Relaxed structures from a DFT study of an adlayer of acac on Mo(111)

They can include metastable forms and reference structures, such as a clean host or a free molecule. Learned potentials proposed many of the starting structures, and made any amorphous part.

A slab (C5H7Mo84O2), relaxed in rev-vdW-DF2 with the first 42 atoms held:
98
Lattice="11.7814 0 0 -5.8907 10.203 0 0 0 30" pbc="T T F"
Mo 9.257 0.486 6
Mo 1.683 1.943 6
Mo 5.891 3.401 6
Mo -1.683 4.859 6
Mo 2.525 6.316 6
Mo 6.732 7.774 6
Mo -0.841 9.231 6
Mo 6.732 0.972 6.909
Mo -0.841 2.429 6.909
Mo 3.366 3.887 6.909
Mo 7.574 5.344 6.909
Mo 0 6.802 6.909
Mo 4.208 8.26 6.909
Mo -3.366 9.717 6.909
Mo 0 0 7.818
Mo 4.208 1.458 7.818
Mo 8.415 2.915 7.818
Mo 0.842 4.373 7.818
Mo 5.049 5.83 7.818
Mo -2.525 7.288 7.818
Mo 1.683 8.745 7.818
Mo 9.257 0.486 8.727
Mo 1.683 1.943 8.727
Mo 5.891 3.401 8.727
Mo -1.683 4.859 8.727
Mo 2.525 6.316 8.727
Mo 6.732 7.774 8.727
Mo -0.841 9.231 8.727
Mo 6.732 0.972 9.636
Mo -0.841 2.429 9.636
Mo 3.366 3.887 9.636
Mo 7.574 5.344 9.636
Mo 0 6.802 9.636
Mo 4.208 8.26 9.636
Mo -3.366 9.717 9.636
Mo 0 0 10.545
Mo 4.208 1.458 10.545
Mo 8.415 2.915 10.545
Mo 0.842 4.373 10.545
Mo 5.049 5.83 10.545
Mo -2.525 7.288 10.545
Mo 1.683 8.745 10.545
Mo 9.257 0.488 11.457
Mo 1.682 1.946 11.469
Mo 5.891 3.398 11.468
Mo -1.68 4.858 11.47
Mo 2.526 6.317 11.469
Mo 6.733 7.771 11.471
Mo -0.847 9.233 11.473
Mo 6.719 0.968 12.357
Mo -0.834 2.433 12.359
Mo 3.362 3.88 12.389
Mo 7.575 5.324 12.408
Mo 0.002 6.803 12.398
Mo 4.209 8.259 12.375
Mo -3.368 9.714 12.403
Mo -0.005 0.013 13.288
Mo 4.21 1.442 13.31
Mo 8.419 2.894 13.307
Mo 0.83 4.366 13.305
Mo 5.049 5.838 13.305
Mo -2.533 7.282 13.31
Mo 1.671 8.761 13.283
Mo 9.255 0.469 14.145
Mo 5.882 3.395 14.247
Mo -1.695 4.849 14.238
Mo 1.658 1.911 14.258
Mo 2.506 6.323 14.256
Mo 6.732 7.784 14.255
Mo -0.809 9.211 14.259
Mo 3.357 3.876 15.014
Mo 7.576 5.287 15.043
Mo -0.008 6.792 15.039
Mo 4.199 8.271 15.015
Mo -3.364 9.7 15.042
Mo 6.718 0.992 15.067
Mo -0.858 2.454 15.066
Mo 5.04 5.813 15.741
Mo -2.542 7.274 15.749
Mo 4.136 1.468 15.76
Mo 8.432 2.83 15.841
Mo 0.882 4.422 15.76
Mo 1.753 8.751 15.848
Mo 5.813 10.166 15.847
O 7.432 1.374 17.054
O 10.129 2.341 17.058
C 8.015 0.172 17.464
H 0.893 0.756 17.527
C 10.435 1.047 17.479
H 0.533 8.774 17.537
C 9.412 0.093 17.73
C -0.029 0.929 18.2
C 1.178 9.465 18.203
H 3.84 9.407 18.279
H 0.23 1.883 18.686
H 0.403 10.05 18.722
H -0.023 0.117 18.939
H 1.693 8.808 18.916

A slab (C5H7Mo84O2), relaxed in rev-vdW-DF2 with the first 42 atoms held:
98
Lattice="11.7814 0 0 -5.8907 10.203 0 0 0 30" pbc="T T F"
Mo 9.257 0.486 6
Mo 1.683 1.943 6
Mo 5.891 3.401 6
Mo -1.683 4.859 6
Mo 2.525 6.316 6
Mo 6.732 7.774 6
Mo -0.841 9.231 6
Mo 6.732 0.972 6.909
Mo -0.841 2.429 6.909
Mo 3.366 3.887 6.909
Mo 7.574 5.344 6.909
Mo 0 6.802 6.909
Mo 4.208 8.26 6.909
Mo -3.366 9.717 6.909
Mo 0 0 7.818
Mo 4.208 1.458 7.818
Mo 8.415 2.915 7.818
Mo 0.842 4.373 7.818
Mo 5.049 5.83 7.818
Mo -2.525 7.288 7.818
Mo 1.683 8.745 7.818
Mo 9.257 0.486 8.727
Mo 1.683 1.943 8.727
Mo 5.891 3.401 8.727
Mo -1.683 4.859 8.727
Mo 2.525 6.316 8.727
Mo 6.732 7.774 8.727
Mo -0.841 9.231 8.727
Mo 6.732 0.972 9.636
Mo -0.841 2.429 9.636
Mo 3.366 3.887 9.636
Mo 7.574 5.344 9.636
Mo 0 6.802 9.636
Mo 4.208 8.26 9.636
Mo -3.366 9.717 9.636
Mo 0 0 10.545
Mo 4.208 1.458 10.545
Mo 8.415 2.915 10.545
Mo 0.842 4.373 10.545
Mo 5.049 5.83 10.545
Mo -2.525 7.288 10.545
Mo 1.683 8.745 10.545
Mo 9.258 0.484 11.465
Mo 1.682 1.944 11.47
Mo 5.886 3.404 11.461
Mo -1.679 4.857 11.469
Mo 2.526 6.315 11.467
Mo 6.732 7.779 11.47
Mo -0.841 9.231 11.462
Mo 6.727 0.978 12.354
Mo -0.849 2.428 12.402
Mo 3.364 3.876 12.395
Mo 7.572 5.337 12.396
Mo 0.008 6.799 12.394
Mo 4.198 8.258 12.403
Mo -3.365 9.722 12.402
Mo 0 0.002 13.303
Mo 4.228 1.452 13.283
Mo 8.395 2.899 13.268
Mo 0.839 4.362 13.297
Mo 5.049 5.835 13.292
Mo -2.531 7.282 13.29
Mo 1.678 8.766 13.294
Mo 5.871 3.382 14.223
Mo -0.859 9.239 14.205
Mo 9.249 0.505 14.25
Mo 1.717 1.936 14.281
Mo -1.7 4.83 14.267
Mo 2.525 6.301 14.268
Mo 6.73 7.789 14.273
Mo -0.87 2.42 15.028
Mo 3.369 3.889 15.035
Mo 7.563 5.315 15.009
Mo 0.012 6.816 15.008
Mo 4.173 8.26 15.025
Mo -3.342 9.725 15.037
Mo 6.737 0.967 15.059
Mo 0.001 0.006 15.741
Mo 0.832 4.372 15.738
Mo 5.046 5.862 15.74
Mo -2.541 7.268 15.729
Mo 1.644 8.73 15.798
Mo 4.232 1.484 15.892
Mo 8.365 2.948 15.859
O 6.814 0.1 17.023
C 5.536 0.372 17.508
O 7.347 2.833 17.578
H -0.977 8.514 17.61
H 5.876 4.953 17.943
C 5.28 1.701 18.024
C 6.115 2.829 18.027
C -0.977 9.418 18.248
H 4.363 1.804 18.618
H -2.011 9.635 18.551
C 5.677 4.116 18.653
H 4.618 4.117 18.936
H -0.381 9.188 19.153
H 6.303 4.336 19.533

A slab (C5H7Mo84O2), relaxed in rev-vdW-DF2 with the first 42 atoms held:
98
Lattice="11.7814 0 0 -5.8907 10.203 0 0 0 30" pbc="T T F"
Mo 9.257 0.486 6
Mo 1.683 1.943 6
Mo 5.891 3.401 6
Mo -1.683 4.859 6
Mo 2.525 6.316 6
Mo 6.732 7.774 6
Mo -0.841 9.231 6
Mo 6.732 0.972 6.909
Mo -0.841 2.429 6.909
Mo 3.366 3.887 6.909
Mo 7.574 5.344 6.909
Mo 0 6.802 6.909
Mo 4.208 8.26 6.909
Mo -3.366 9.717 6.909
Mo 0 0 7.818
Mo 4.208 1.458 7.818
Mo 8.415 2.915 7.818
Mo 0.842 4.373 7.818
Mo 5.049 5.83 7.818
Mo -2.525 7.288 7.818
Mo 1.683 8.745 7.818
Mo 9.257 0.486 8.727
Mo 1.683 1.943 8.727
Mo 5.891 3.401 8.727
Mo -1.683 4.859 8.727
Mo 2.525 6.316 8.727
Mo 6.732 7.774 8.727
Mo -0.841 9.231 8.727
Mo 6.732 0.972 9.636
Mo -0.841 2.429 9.636
Mo 3.366 3.887 9.636
Mo 7.574 5.344 9.636
Mo 0 6.802 9.636
Mo 4.208 8.26 9.636
Mo -3.366 9.717 9.636
Mo 0 0 10.545
Mo 4.208 1.458 10.545
Mo 8.415 2.915 10.545
Mo 0.842 4.373 10.545
Mo 5.049 5.83 10.545
Mo -2.525 7.288 10.545
Mo 1.683 8.745 10.545
Mo 9.259 0.489 11.467
Mo 1.683 1.939 11.47
Mo 5.89 3.402 11.469
Mo -1.687 4.858 11.456
Mo 2.524 6.318 11.466
Mo 6.731 7.772 11.471
Mo -0.838 9.235 11.469
Mo 6.743 0.978 12.411
Mo -0.837 2.415 12.359
Mo 3.359 3.885 12.397
Mo 7.56 5.343 12.358
Mo -0.003 6.797 12.377
Mo 4.211 8.255 12.389
Mo -3.367 9.71 12.404
Mo 0.002 0.011 13.308
Mo 4.209 1.455 13.308
Mo 8.424 2.93 13.308
Mo 0.826 4.353 13.282
Mo 5.056 5.826 13.304
Mo -2.542 7.274 13.286
Mo 1.668 8.745 13.303
Mo -1.681 4.863 14.144
Mo 5.892 3.4 14.245
Mo 9.25 0.487 14.251
Mo 1.675 1.983 14.26
Mo 2.519 6.3 14.251
Mo 6.764 7.77 14.264
Mo -0.862 9.226 14.252
Mo 6.765 1.008 15.046
Mo 3.363 3.888 15.036
Mo -0.015 6.786 15.01
Mo 4.207 8.258 15.012
Mo -3.367 9.729 15.037
Mo -0.864 2.404 15.069
Mo 7.546 5.317 15.069
Mo 4.213 1.451 15.747
Mo 1.688 8.746 15.738
Mo 8.467 2.977 15.847
Mo 0.78 4.436 15.847
Mo 4.966 5.847 15.76
Mo -2.47 7.247 15.843
Mo 5.902 10.14 15.757
O -1.555 2.834 17.055
O 8.056 4.697 17.059
H 1.388 3.37 17.538
C -0.798 3.934 17.467
C -2.754 5.603 17.483
H -3.654 7.671 17.521
C -1.422 5.187 17.738
C 0.463 3.561 18.203
C -3.313 6.803 18.2
H -0.806 5.903 18.286
H 0.345 2.585 18.702
H 7.527 6.542 18.71
H 0.767 4.321 18.934
H -2.604 7.234 18.919

A slab (C5H7Mo84O2), relaxed in rev-vdW-DF2 with the first 42 atoms held:
98
Lattice="11.7814 0 0 -5.8907 10.203 0 0 0 30" pbc="T T F"
Mo 9.257 0.486 6
Mo 1.683 1.943 6
Mo 5.891 3.401 6
Mo -1.683 4.859 6
Mo 2.525 6.316 6
Mo 6.732 7.774 6
Mo -0.841 9.231 6
Mo 6.732 0.972 6.909
Mo -0.841 2.429 6.909
Mo 3.366 3.887 6.909
Mo 7.574 5.344 6.909
Mo 0 6.802 6.909
Mo 4.208 8.26 6.909
Mo -3.366 9.717 6.909
Mo 0 0 7.818
Mo 4.208 1.458 7.818
Mo 8.415 2.915 7.818
Mo 0.842 4.373 7.818
Mo 5.049 5.83 7.818
Mo -2.525 7.288 7.818
Mo 1.683 8.745 7.818
Mo 9.257 0.486 8.727
Mo 1.683 1.943 8.727
Mo 5.891 3.401 8.727
Mo -1.683 4.859 8.727
Mo 2.525 6.316 8.727
Mo 6.732 7.774 8.727
Mo -0.841 9.231 8.727
Mo 6.732 0.972 9.636
Mo -0.841 2.429 9.636
Mo 3.366 3.887 9.636
Mo 7.574 5.344 9.636
Mo 0 6.802 9.636
Mo 4.208 8.26 9.636
Mo -3.366 9.717 9.636
Mo 0 0 10.545
Mo 4.208 1.458 10.545
Mo 8.415 2.915 10.545
Mo 0.842 4.373 10.545
Mo 5.049 5.83 10.545
Mo -2.525 7.288 10.545
Mo 1.683 8.745 10.545
Mo 9.252 0.486 11.471
Mo 1.677 1.942 11.464
Mo 5.897 3.406 11.467
Mo -1.685 4.856 11.468
Mo 2.526 6.316 11.465
Mo 6.735 7.781 11.472
Mo -0.843 9.237 11.461
Mo 6.724 0.986 12.379
Mo -0.849 2.417 12.386
Mo 3.365 3.877 12.385
Mo 7.578 5.348 12.399
Mo 0.002 6.796 12.378
Mo 4.204 8.259 12.402
Mo -3.374 9.731 12.379
Mo 4.206 1.459 13.279
Mo 8.389 2.892 13.312
Mo 0.84 4.369 13.294
Mo 5.044 5.833 13.305
Mo -2.534 7.299 13.299
Mo 1.675 8.756 13.299
Mo -5.868 10.191 13.317
Mo 1.685 1.942 14.231
Mo 5.872 3.4 14.225
Mo -0.858 9.258 14.161
Mo 9.236 0.467 14.253
Mo -1.704 4.843 14.253
Mo 2.527 6.324 14.254
Mo 6.748 7.78 14.254
Mo -0.855 2.416 15.016
Mo 3.359 3.866 15.027
Mo 7.581 5.351 15.032
Mo -0.006 6.796 14.998
Mo 4.192 8.256 15.042
Mo 6.681 0.944 15.123
Mo -3.317 9.722 15.127
Mo 0.824 4.363 15.737
Mo 5.036 5.837 15.744
Mo 11.707 0.023 15.765
Mo 8.453 2.97 15.766
Mo -2.453 7.274 15.793
Mo 1.617 8.694 15.791
Mo 4.169 1.53 15.88
O -2.672 8.901 17.065
O 0.802 10.121 17.065
C 5.833 0.897 17.53
C -2.617 10.2 17.537
C 4.458 0.719 17.946
H 7.57 2.156 17.884
H -4.758 10.091 17.899
C 2.043 0.311 18.374
C 6.596 1.916 18.362
H 1.892 1.39 18.501
H 6.038 2.853 18.486
H 4.181 1.512 18.651
H 6.845 1.499 19.354
H -3.775 10.032 19.365

A slab (C5H7Mo84O2), relaxed in rev-vdW-DF2 with the first 42 atoms held:
98
Lattice="11.7814 0 0 -5.8907 10.203 0 0 0 30" pbc="T T F"
Mo 9.257 0.486 6
Mo 1.683 1.943 6
Mo 5.891 3.401 6
Mo -1.683 4.859 6
Mo 2.525 6.316 6
Mo 6.732 7.774 6
Mo -0.841 9.231 6
Mo 6.732 0.972 6.909
Mo -0.841 2.429 6.909
Mo 3.366 3.887 6.909
Mo 7.574 5.344 6.909
Mo 0 6.802 6.909
Mo 4.208 8.26 6.909
Mo -3.366 9.717 6.909
Mo 0 0 7.818
Mo 4.208 1.458 7.818
Mo 8.415 2.915 7.818
Mo 0.842 4.373 7.818
Mo 5.049 5.83 7.818
Mo -2.525 7.288 7.818
Mo 1.683 8.745 7.818
Mo 9.257 0.486 8.727
Mo 1.683 1.943 8.727
Mo 5.891 3.401 8.727
Mo -1.683 4.859 8.727
Mo 2.525 6.316 8.727
Mo 6.732 7.774 8.727
Mo -0.841 9.231 8.727
Mo 6.732 0.972 9.636
Mo -0.841 2.429 9.636
Mo 3.366 3.887 9.636
Mo 7.574 5.344 9.636
Mo 0 6.802 9.636
Mo 4.208 8.26 9.636
Mo -3.366 9.717 9.636
Mo 0 0 10.545
Mo 4.208 1.458 10.545
Mo 8.415 2.915 10.545
Mo 0.842 4.373 10.545
Mo 5.049 5.83 10.545
Mo -2.525 7.288 10.545
Mo 1.683 8.745 10.545
Mo 9.249 0.486 11.458
Mo 1.69 1.943 11.467
Mo 5.893 3.396 11.472
Mo -1.68 4.862 11.467
Mo 2.532 6.315 11.464
Mo 6.73 7.771 11.469
Mo -0.851 9.233 11.468
Mo 6.716 0.955 12.378
Mo -0.843 2.429 12.381
Mo 3.376 3.877 12.391
Mo 7.573 5.335 12.404
Mo 0.003 6.805 12.395
Mo 4.204 8.249 12.372
Mo -3.374 9.715 12.405
Mo 4.231 1.443 13.317
Mo 8.402 2.904 13.299
Mo 0.842 4.375 13.29
Mo 5.052 5.844 13.308
Mo -2.534 7.287 13.31
Mo 1.66 8.752 13.271
Mo 5.881 10.193 13.272
Mo 9.237 0.469 14.157
Mo 2.512 6.315 14.239
Mo -0.84 9.22 14.248
Mo 1.68 1.919 14.257
Mo 5.908 3.392 14.255
Mo -1.698 4.867 14.255
Mo 6.716 7.81 14.261
Mo -0.852 2.423 14.987
Mo 3.372 3.879 15.016
Mo 7.572 5.335 15.038
Mo 0.017 6.817 15.037
Mo 4.151 8.254 15.044
Mo -3.391 9.719 15.045
Mo 6.77 0.943 15.122
Mo 0.845 4.374 15.73
Mo -2.533 7.268 15.749
Mo 11.651 0.025 15.832
Mo 4.131 1.465 15.767
Mo 8.473 2.894 15.791
Mo 5.052 5.769 15.762
Mo 1.733 8.691 15.871
O 7.61 1.492 17.085
O 4.614 9.802 17.366
C 3.548 8.914 17.503
C 7.261 0.279 17.608
H 4.927 7.26 17.814
H 5.241 1.024 17.909
C 2.229 9.385 17.927
H 3.233 6.897 18.304
C 4.007 7.678 18.276
C 5.981 0.369 18.416
H 1.72 8.669 18.587
H -0.375 9.591 18.572
H 4.289 7.953 19.309
H 6.183 0.841 19.393

A slab (C10H14Mo84O4), relaxed in rev-vdW-DF2 with the first 42 atoms held:
112
Lattice="11.7814 0 0 -5.8907 10.203 0 0 0 30" pbc="T T F"
Mo 9.257 0.486 6
Mo 1.683 1.943 6
Mo 5.891 3.401 6
Mo -1.683 4.859 6
Mo 2.525 6.316 6
Mo 6.732 7.774 6
Mo -0.841 9.231 6
Mo 6.732 0.972 6.909
Mo -0.841 2.429 6.909
Mo 3.366 3.887 6.909
Mo 7.574 5.344 6.909
Mo 0 6.802 6.909
Mo 4.208 8.26 6.909
Mo -3.366 9.717 6.909
Mo 0 0 7.818
Mo 4.208 1.458 7.818
Mo 8.415 2.915 7.818
Mo 0.842 4.373 7.818
Mo 5.049 5.83 7.818
Mo -2.525 7.288 7.818
Mo 1.683 8.745 7.818
Mo 9.257 0.486 8.727
Mo 1.683 1.943 8.727
Mo 5.891 3.401 8.727
Mo -1.683 4.859 8.727
Mo 2.525 6.316 8.727
Mo 6.732 7.774 8.727
Mo -0.841 9.231 8.727
Mo 6.732 0.972 9.636
Mo -0.841 2.429 9.636
Mo 3.366 3.887 9.636
Mo 7.574 5.344 9.636
Mo 0 6.802 9.636
Mo 4.208 8.26 9.636
Mo -3.366 9.717 9.636
Mo 0 0 10.545
Mo 4.208 1.458 10.545
Mo 8.415 2.915 10.545
Mo 0.842 4.373 10.545
Mo 5.049 5.83 10.545
Mo -2.525 7.288 10.545
Mo 1.683 8.745 10.545
Mo 9.256 0.489 11.459
Mo 1.677 1.95 11.467
Mo 5.894 3.402 11.47
Mo -1.681 4.859 11.471
Mo 2.523 6.315 11.471
Mo 6.733 7.769 11.477
Mo -0.845 9.224 11.467
Mo 6.716 0.97 12.351
Mo -0.828 2.441 12.355
Mo 3.365 3.88 12.365
Mo 7.568 5.329 12.41
Mo 0.003 6.798 12.391
Mo 4.209 8.249 12.375
Mo -3.365 9.714 12.39
Mo -0.009 0.015 13.285
Mo 4.212 1.454 13.251
Mo 8.42 2.896 13.308
Mo 0.854 4.361 13.314
Mo 5.026 5.811 13.311
Mo -2.529 7.276 13.314
Mo 1.67 8.769 13.282
Mo 9.263 0.484 14.123
Mo 1.687 1.901 14.222
Mo 5.877 3.403 14.209
Mo -1.675 4.846 14.22
Mo 2.508 6.321 14.194
Mo 6.71 7.745 14.237
Mo -0.817 9.242 14.234
Mo 7.568 5.295 15.046
Mo 0.008 6.79 15.03
Mo 4.189 8.268 15.005
Mo -3.361 9.688 15.019
Mo 6.7 1.002 15.07
Mo -0.839 2.47 15.064
Mo 3.361 3.815 15.13
Mo -2.523 7.265 15.743
Mo 8.46 2.834 15.83
Mo 0.89 4.426 15.808
Mo 1.742 8.793 15.842
Mo 5.827 10.162 15.824
Mo 4.116 1.377 15.911
Mo 4.996 5.872 15.86
O 7.439 1.427 17.048
O 10.149 2.314 17.058
C 3.92 3.141 17.398
C 7.986 0.208 17.459
H 0.894 0.783 17.5
C 10.428 1.01 17.466
C 2.67 3.992 17.47
H 5.729 4.447 17.555
O 3.741 6.104 17.572
H 0.52 8.798 17.558
C 9.381 0.083 17.72
O 3.665 1.816 17.753
H 1.845 3.404 17.913
C 2.763 5.344 17.925
C 5.175 3.647 18.089
C -0.035 0.862 18.18
H 5.888 2.816 18.167
C 1.116 9.545 18.207
H 3.785 9.382 18.26
H 1.297 6.814 18.488
H 0.307 10.161 18.631
H 0.197 1.769 18.762
H 5.879 10.189 18.843
C 1.763 5.908 18.897
H 1.595 8.954 18.998
H 4.94 4.028 19.098
H 0.973 5.186 19.144
H 2.292 6.187 19.826

A slab (C10H14Mo84O4), relaxed in rev-vdW-DF2 with the first 42 atoms held:
112
Lattice="11.7814 0 0 -5.8907 10.203 0 0 0 30" pbc="T T F"
Mo 9.257 0.486 6
Mo 1.683 1.943 6
Mo 5.891 3.401 6
Mo -1.683 4.859 6
Mo 2.525 6.316 6
Mo 6.732 7.774 6
Mo -0.841 9.231 6
Mo 6.732 0.972 6.909
Mo -0.841 2.429 6.909
Mo 3.366 3.887 6.909
Mo 7.574 5.344 6.909
Mo 0 6.802 6.909
Mo 4.208 8.26 6.909
Mo -3.366 9.717 6.909
Mo 0 0 7.818
Mo 4.208 1.458 7.818
Mo 8.415 2.915 7.818
Mo 0.842 4.373 7.818
Mo 5.049 5.83 7.818
Mo -2.525 7.288 7.818
Mo 1.683 8.745 7.818
Mo 9.257 0.486 8.727
Mo 1.683 1.943 8.727
Mo 5.891 3.401 8.727
Mo -1.683 4.859 8.727
Mo 2.525 6.316 8.727
Mo 6.732 7.774 8.727
Mo -0.841 9.231 8.727
Mo 6.732 0.972 9.636
Mo -0.841 2.429 9.636
Mo 3.366 3.887 9.636
Mo 7.574 5.344 9.636
Mo 0 6.802 9.636
Mo 4.208 8.26 9.636
Mo -3.366 9.717 9.636
Mo 0 0 10.545
Mo 4.208 1.458 10.545
Mo 8.415 2.915 10.545
Mo 0.842 4.373 10.545
Mo 5.049 5.83 10.545
Mo -2.525 7.288 10.545
Mo 1.683 8.745 10.545
Mo 9.258 0.49 11.471
Mo 1.683 1.943 11.472
Mo 5.894 3.403 11.471
Mo -1.688 4.859 11.475
Mo 2.516 6.313 11.461
Mo 6.728 7.769 11.466
Mo -0.844 9.23 11.465
Mo 6.729 0.97 12.388
Mo -0.843 2.421 12.406
Mo 3.372 3.864 12.355
Mo 7.567 5.35 12.405
Mo -0.011 6.795 12.376
Mo 4.217 8.267 12.351
Mo -3.382 9.705 12.357
Mo 4.185 1.449 13.303
Mo 8.424 2.92 13.319
Mo 0.846 4.363 13.304
Mo 5.017 5.836 13.301
Mo -2.53 7.301 13.307
Mo 1.701 8.74 13.281
Mo 5.89 10.189 13.288
Mo 2.493 6.308 14.122
Mo 9.253 0.462 14.23
Mo 1.642 1.949 14.22
Mo 5.904 3.413 14.216
Mo -1.685 4.881 14.244
Mo 6.741 7.768 14.215
Mo -0.836 9.222 14.181
Mo 6.701 0.98 15.015
Mo -0.017 6.817 15.029
Mo -0.857 2.399 15.05
Mo 3.406 3.848 15.052
Mo 7.511 5.346 15.051
Mo 4.242 8.27 15.052
Mo -3.385 9.721 15.058
Mo 4.242 1.409 15.793
Mo 8.404 2.92 15.752
Mo 0.81 4.432 15.843
Mo 4.927 5.827 15.817
Mo 1.645 8.676 15.837
Mo -2.596 7.311 15.902
Mo 5.899 10.163 15.89
O 3.184 0.07 17.029
O 4.122 7.373 16.996
O 3.683 4.579 17.055
H 1.047 3.133 17.44
C 2.791 7.478 17.421
C -2.303 8.995 17.445
C 2.415 4.937 17.493
H -0.201 9.452 17.487
O -5.353 9.363 17.65
H 2.276 9.664 17.583
C 2.055 6.283 17.725
C -3.317 8.162 18.074
C 1.652 3.822 18.151
C -4.691 8.387 18.221
C 2.552 8.738 18.215
C -0.969 9.011 18.152
H 1.134 6.431 18.294
H -0.655 7.997 18.441
H 2.345 3.094 18.602
H 5.395 7.169 18.735
H -2.921 7.369 18.718
H 3.484 9.073 18.696
H 0.94 4.182 18.906
H 1.755 8.63 18.962
H -1.03 9.639 19.065
C 6.312 7.554 19.2
H 6.91 6.72 19.59
H 6.008 8.197 20.045

A slab (C10H14Mo84O4), relaxed in rev-vdW-DF2 with the first 42 atoms held:
112
Lattice="11.7814 0 0 -5.8907 10.203 0 0 0 30" pbc="T T F"
Mo 9.257 0.486 6
Mo 1.683 1.943 6
Mo 5.891 3.401 6
Mo -1.683 4.859 6
Mo 2.525 6.316 6
Mo 6.732 7.774 6
Mo -0.841 9.231 6
Mo 6.732 0.972 6.909
Mo -0.841 2.429 6.909
Mo 3.366 3.887 6.909
Mo 7.574 5.344 6.909
Mo 0 6.802 6.909
Mo 4.208 8.26 6.909
Mo -3.366 9.717 6.909
Mo 0 0 7.818
Mo 4.208 1.458 7.818
Mo 8.415 2.915 7.818
Mo 0.842 4.373 7.818
Mo 5.049 5.83 7.818
Mo -2.525 7.288 7.818
Mo 1.683 8.745 7.818
Mo 9.257 0.486 8.727
Mo 1.683 1.943 8.727
Mo 5.891 3.401 8.727
Mo -1.683 4.859 8.727
Mo 2.525 6.316 8.727
Mo 6.732 7.774 8.727
Mo -0.841 9.231 8.727
Mo 6.732 0.972 9.636
Mo -0.841 2.429 9.636
Mo 3.366 3.887 9.636
Mo 7.574 5.344 9.636
Mo 0 6.802 9.636
Mo 4.208 8.26 9.636
Mo -3.366 9.717 9.636
Mo 0 0 10.545
Mo 4.208 1.458 10.545
Mo 8.415 2.915 10.545
Mo 0.842 4.373 10.545
Mo 5.049 5.83 10.545
Mo -2.525 7.288 10.545
Mo 1.683 8.745 10.545
Mo 9.263 0.485 11.466
Mo 1.677 1.939 11.477
Mo 5.888 3.402 11.46
Mo -1.682 4.861 11.472
Mo 2.519 6.31 11.466
Mo 6.736 7.774 11.473
Mo -0.845 9.232 11.47
Mo 6.724 0.971 12.358
Mo -0.84 2.422 12.402
Mo 3.356 3.87 12.356
Mo 7.589 5.356 12.36
Mo -0.01 6.785 12.382
Mo 4.218 8.244 12.393
Mo -3.365 9.714 12.388
Mo 4.168 1.447 13.312
Mo 8.408 2.939 13.276
Mo 0.848 4.36 13.325
Mo 5.048 5.812 13.297
Mo -2.546 7.306 13.302
Mo 1.692 8.744 13.29
Mo -5.868 10.194 13.318
Mo 5.886 3.41 14.126
Mo 9.248 0.502 14.224
Mo 2.515 6.311 14.204
Mo 6.765 7.754 14.211
Mo -0.863 9.201 14.164
Mo 1.698 1.92 14.267
Mo -1.715 4.859 14.254
Mo 6.708 0.972 14.976
Mo -0.856 2.414 15.03
Mo -0.007 6.804 15.021
Mo 4.208 8.21 15.013
Mo 3.378 3.884 15.072
Mo 7.553 5.358 15.087
Mo -3.376 9.757 15.217
Mo 1.722 8.739 15.733
Mo 8.322 2.848 15.822
Mo 0.772 4.383 15.759
Mo 5.052 5.739 15.831
Mo 5.772 10.182 15.789
Mo 4.364 1.476 15.87
Mo -2.439 7.271 15.898
O 6.676 5.031 17.012
O -2.149 10.085 17.02
O 3.893 4.433 17.076
O -4.606 9.435 17.115
C 6.869 3.681 17.379
C -1.818 8.836 17.53
C 4.332 3.232 17.618
H 0.293 9.244 17.631
H 9.09 3.542 17.676
C 5.691 2.909 17.751
H 5.575 7.453 17.803
C -4.273 8.369 17.846
H 2.34 2.465 18.045
C -2.926 8.074 18.07
C 8.095 3.522 18.25
C -0.512 8.822 18.275
H 5.895 2.034 18.375
C 6.381 7.682 18.534
C 3.302 2.636 18.556
H -0.225 7.809 18.589
H 8.083 2.583 18.82
H -2.694 7.257 18.759
H 8.215 4.376 18.94
H 3.638 1.68 18.978
H 6.693 6.756 19.031
H -0.559 9.475 19.17
H 5.935 8.371 19.272
H 3.125 3.349 19.381
